Trigonal MgCu2F6 from first principles

This crystal was derived from MgZn2F6 (P-31m; itself a constructed crystal) by replacing Zn by Cu.

How was it computed?
PBEsol: plane-wave DFT (GPAW), gave the structure
CHGNet 0.3.0: machine-learned potential, relaxed for itself
r2SCAN: meta-GGA DFT (VASP), relaxed for itself
mTASK: meta-GGA DFT (VASP), at the PBEsol geometry

Computing times, on virtual CPUs of a shared Intel Xeon server
Method | k-points | One run
PBEsol (GPAW) | 7×7×7 | 2.3 min on 2 CPUs
r2SCAN (VASP) | 7×7×7 | not given
r2SCAN+SOC (VASP) | 7×7×7 | not given
mTASK (VASP) | 7×7×7 | not given
HSE06 (VASP) | 4×4×4 | not given
CHGNet 0.3.0 | n/a | under 1 s on 1 CPU
PBEsol+DMFT (w2dynamics) | 10×10×10 | not given
One run is the wall time to compute the 9-atom cell from scratch, at fixed geometry with those k-points, plus any analysis of its bands, orbitals and charges, which differs between methods. DMFT's k-points and times are for primitive cells, which can have fewer atoms, and one run covers its bands and all the iterations of its loop.

A machine-learned potential finds that this structure, once disturbed, distorts and gains at least 28 meV per atom. PBEsol often misses the gap of magnetic compounds like this one. mTASK is a more strongly nonlocal form of the meta-GGA TASK, made for the gaps of low-dimensional materials. The density of states is a broadened average over interpolated bands, and can be 20% or more from the value at the Fermi level itself. Bulk MgCu2F6 was computed with parallel spins. At its relaxed geometry under PBEsol, the lower of two antiparallel starts ends within 15 meV per magnetic atom, so the true order is left open.

Where are the atoms?
data_MgCu2F6
_symmetry_space_group_name_H-M 'P-31m'
_symmetry_Int_Tables_number 162
_cell_length_a 5.107
_cell_length_b 5.107
_cell_length_c 4.407
_cell_angle_alpha 90
_cell_angle_beta 90
_cell_angle_gamma 120
loop_
_atom_site_label
_atom_site_fract_x
_atom_site_fract_y
_atom_site_fract_z
F1 0 0.3304 0.2542
Mg1 0 0 0
Cu1 0.3333 0.6667 0.5

What does the calculation predict?
Formation energy (eV/atom): PBEsol gives −2.063, r2SCAN gives −2.402
Spin moment per atom (μB): PBEsol gives 0.22, r2SCAN gives 0.22, mTASK gives 0.22
Volume per atom (Å³): PBEsol gives 11.06, CHGNet 0.3.0 gives 11.43, r2SCAN gives 10.91
Density of states at E_F (states/eV per atom): PBEsol gives 0.98, r2SCAN gives 1.02, mTASK gives 1.07

It has no band gap in PBEsol, and the states at the Fermi level are mainly Cu d. Dynamical mean-field theory (PBEsol+DMFT in w2dynamics; U = 9.4 eV and J = 0.98 eV on Cu d; a static U of 12 eV on F p) describes the paramagnet at 600 K. Such results depend on U and J, and a gap is typically 0.6 eV off. The paramagnet is an insulator, whose states are 70% Cu d just below the gap and 96% just above. It has a gap of about 6.6 eV and unscreened d moments of up to 1.0 μB.

What is known of its stability?
At 0 K, PBEsol finds it unstable against strain.